Relaxed surfaces of PdAg (P4/mmm)

Miller indices refer to the conventional cell with roughly a = 2.8 Å, c = 4.0 Å. A slab's termination, or an adsorbate's site, needn't be the most stable one. Unless it was free, the lattice is the bulk crystal's, which may come from another functional.

A (101) slab (4 Ag and 4 Pd atoms), relaxed in RPBE:
8
Lattice="2.8777 0 0 0 5.0268 0 0 0 21.4784" pbc="T T F"
Ag 1.439 2.501 7.164
Pd 0 4.994 7.259
Ag 1.439 0.87 9.568
Pd 0 3.369 9.556
Pd 0 1.742 11.922
Ag 1.439 4.241 11.911
Pd 0 0.117 14.22
Ag 1.439 2.61 14.315

A (101) slab with O added as an adsorbate (8 Ag, 1 O and 8 Pd atoms), relaxed in RPBE with the first 8 atoms held:
17
Lattice="-5.7554 0 0 -2.8777 -5.0268 0 0 0 21.4784" pbc="T T F"
Ag -7.194 -2.525 5.914
Ag -4.317 -2.525 5.914
Pd -5.755 -0.032 6.009
Pd -2.878 -0.032 6.009
Ag -7.194 -4.157 8.318
Ag -4.317 -4.157 8.318
Pd -5.755 -1.658 8.306
Pd -2.878 -1.658 8.306
Ag -4.317 -0.776 10.646
Pd -5.755 -3.281 10.659
Pd -2.879 -3.281 10.659
Ag -1.439 -0.785 10.677
Pd -5.702 -4.883 12.993
Pd -2.933 -4.883 12.994
Ag -4.317 -2.384 13.019
Ag -1.439 -2.312 13.109
O -7.195 -4.286 14.175

A (101) slab with O added as an adsorbate (8 Ag, 1 O and 8 Pd atoms), relaxed in RPBE with the first 8 atoms held:
17
Lattice="-5.7554 0 0 -2.8777 -5.0268 0 0 0 21.4784" pbc="T T F"
Ag -7.194 -2.525 5.914
Ag -4.317 -2.525 5.914
Pd -5.755 -0.032 6.009
Pd -2.878 -0.032 6.009
Ag -7.194 -4.157 8.318
Ag -4.317 -4.157 8.318
Pd -5.755 -1.658 8.306
Pd -2.878 -1.658 8.306
Ag -4.317 -0.799 10.646
Pd -5.76 -3.313 10.689
Pd -2.873 -3.313 10.689
Ag -1.439 -0.814 10.658
Pd -5.8 -4.902 12.999
Pd -2.833 -4.902 12.999
Ag -4.317 -2.402 13.036
Ag -1.439 -2.477 13.144
O -1.439 -0.484 14.192

A (101) slab with OH added as an adsorbate (8 Ag, 1 H, 1 O and 8 Pd atoms), relaxed in RPBE with the first 8 atoms held:
18
Lattice="-5.7554 0 0 -2.8777 -5.0268 0 0 0 21.4784" pbc="T T F"
Ag -7.194 -2.525 5.914
Ag -4.317 -2.525 5.914
Pd -5.755 -0.032 6.009
Pd -2.878 -0.032 6.009
Ag -7.194 -4.157 8.318
Ag -4.317 -4.157 8.318
Pd -5.755 -1.658 8.306
Pd -2.878 -1.658 8.306
Pd -5.757 -3.319 10.648
Pd -2.876 -3.319 10.648
Ag -4.317 -0.801 10.673
Ag -1.439 -0.783 10.691
Ag -4.317 -2.529 12.985
Ag -1.439 -2.467 13.006
Pd -5.729 -5.002 13.063
Pd -2.904 -5.001 13.064
O -7.194 -4.894 14.666
H -4.316 -0.7 15.17

A (101) slab with OH added as an adsorbate (8 Ag, 1 H, 1 O and 8 Pd atoms), relaxed in RPBE with the first 8 atoms held:
18
Lattice="-5.7554 0 0 -2.8777 -5.0268 0 0 0 21.4784" pbc="T T F"
Ag -7.194 -2.525 5.914
Ag -4.317 -2.525 5.914
Pd -5.755 -0.032 6.009
Pd -2.878 -0.032 6.009
Ag -7.194 -4.157 8.318
Ag -4.317 -4.157 8.318
Pd -5.755 -1.658 8.306
Pd -2.878 -1.658 8.306
Pd -5.763 -3.3 10.646
Ag -4.328 -0.798 10.637
Pd -2.853 -3.316 10.714
Ag -1.442 -0.804 10.663
Pd -5.811 -4.905 12.918
Pd -2.925 -4.889 13.006
Ag -4.342 -2.418 12.996
Ag -1.482 -2.443 13.131
O -0.675 -0.91 14.738
H -5.674 -1.228 15.262

A (101) slab with OH added as an adsorbate (8 Ag, 1 H, 1 O and 8 Pd atoms), relaxed in RPBE with the first 8 atoms held:
18
Lattice="-5.7554 0 0 -2.8777 -5.0268 0 0 0 21.4784" pbc="T T F"
Ag -7.194 -2.525 5.914
Ag -4.317 -2.525 5.914
Pd -5.755 -0.032 6.009
Pd -2.878 -0.032 6.009
Ag -7.194 -4.157 8.318
Ag -4.317 -4.157 8.318
Pd -5.755 -1.658 8.306
Pd -2.878 -1.658 8.306
Pd -5.756 -3.319 10.657
Pd -2.877 -3.319 10.657
Ag -4.317 -0.782 10.675
Ag -1.439 -0.802 10.669
Pd -5.782 -4.957 13.046
Pd -2.851 -4.957 13.046
Ag -1.439 -2.503 13.007
Ag -4.317 -2.439 12.996
O -1.439 -0.181 14.63
H -4.317 -4.408 15.185
